Relaxed crystal structures

K3NaCr2O8 (P-3m1), relaxed in r2SCAN:
{"group": "P-3m1", "cell": {"a": 5.814, "c": 7.477}, "sites": [["K", "1a", 0, 0, 0], ["K", "2d", "1/3", "2/3", 0.3386], ["Na", "1b", 0, 0, 0.5], ["Cr", "2d", "1/3", "2/3", 0.7763], ["O", "2d", "1/3", "2/3", 0.9929], ["O", "6i", 0.1802, 0.8198, 0.6984]]}

KNaBa2V2O8 (P-3m1), relaxed in r2SCAN:
{"group": "P-3m1", "cell": {"a": 5.889, "c": 7.513}, "sites": [["K", "1a", 0, 0, 0], ["Ba", "2d", "1/3", "2/3", 0.3383], ["Na", "1b", 0, 0, 0.5], ["V", "2d", "1/3", "2/3", 0.7818], ["O", "2d", "1/3", "2/3", 0.0065], ["O", "6i", 0.1786, 0.8214, 0.6916]]}

Na2BaMgV2O8 (P-3m1), relaxed in r2SCAN:
{"group": "P-3m1", "cell": {"a": 5.578, "c": 7.013}, "sites": [["Ba", "1a", 0, 0, 0], ["Na", "2d", "1/3", "2/3", 0.3375], ["Mg", "1b", 0, 0, 0.5], ["V", "2d", "1/3", "2/3", 0.7689], ["O", "2d", "1/3", "2/3", 0.0096], ["O", "6i", 0.1683, 0.8317, 0.6802]]}

Na2BaMgV2O8 (P-3m1), relaxed in PBE0:
{"group": "P-3m1", "cell": {"a": 5.584, "c": 7.016}, "sites": [["Ba", "1a", 0, 0, 0], ["Na", "2d", "1/3", "2/3", 0.3342], ["Mg", "1b", 0, 0, 0.5], ["V", "2d", "1/3", "2/3", 0.7678], ["O", "2d", "1/3", "2/3", 0.0062], ["O", "6i", 0.1691, 0.8309, 0.6809]]}

KNa2AlV2O8 (P-3m1), relaxed in r2SCAN:
{"group": "P-3m1", "cell": {"a": 5.431, "c": 6.878}, "sites": [["K", "1a", 0, 0, 0], ["Na", "2d", "1/3", "2/3", 0.3267], ["Al", "1b", 0, 0, 0.5], ["V", "2d", "1/3", "2/3", 0.7565], ["O", "2d", "1/3", "2/3", 0.997], ["O", "6i", 0.1635, 0.8365, 0.6622]]}

Na2LiLaV2O8 (P-3m1), relaxed in r2SCAN:
{"group": "P-3m1", "cell": {"a": 5.503, "c": 6.755}, "sites": [["La", "1a", 0, 0, 0], ["Na", "2d", "1/3", "2/3", 0.3651], ["Li", "1b", 0, 0, 0.5], ["V", "2d", "1/3", "2/3", 0.7926], ["O", "2d", "1/3", "2/3", 0.0417], ["O", "6i", 0.1653, 0.8347, 0.7053]]}

Na2SrMgV2O8 (P-3m1), relaxed in r2SCAN:
{"group": "P-3m1", "cell": {"a": 5.532, "c": 6.826}, "sites": [["Sr", "1a", 0, 0, 0], ["Na", "2d", "1/3", "2/3", 0.3494], ["Mg", "1b", 0, 0, 0.5], ["V", "2d", "1/3", "2/3", 0.7804], ["O", "2d", "1/3", "2/3", 0.0258], ["O", "6i", 0.1667, 0.8333, 0.6891]]}

Na2BaMg(PO4)2 (P-3m1), relaxed in r2SCAN:
{"group": "P-3m1", "cell": {"a": 5.329, "c": 6.94}, "sites": [["Ba", "1a", 0, 0, 0], ["Na", "2d", "1/3", "2/3", 0.3217], ["Mg", "1b", 0, 0, 0.5], ["P", "2d", "1/3", "2/3", 0.7593], ["O", "2d", "1/3", "2/3", 0.9793], ["O", "6i", 0.1771, 0.8229, 0.6798]]}

NaLiBa2V2O8 (P-3m1), relaxed in r2SCAN:
{"group": "P-3m1", "cell": {"a": 5.738, "c": 7.399}, "sites": [["Na", "1a", 0, 0, 0], ["Ba", "2d", "1/3", "2/3", 0.3425], ["Li", "1b", 0, 0, 0.5], ["V", "2d", "1/3", "2/3", 0.7801], ["O", "2d", "1/3", "2/3", 0.007], ["O", "6i", 0.174, 0.826, 0.6884]]}

Na2BaZnV2O8 (P-3m1), relaxed in r2SCAN:
{"group": "P-3m1", "cell": {"a": 5.587, "c": 7.008}, "sites": [["Ba", "1a", 0, 0, 0], ["Na", "2d", "1/3", "2/3", 0.3392], ["Zn", "1b", 0, 0, 0.5], ["V", "2d", "1/3", "2/3", 0.77], ["O", "2d", "1/3", "2/3", 0.0108], ["O", "6i", 0.1684, 0.8316, 0.6813]]}
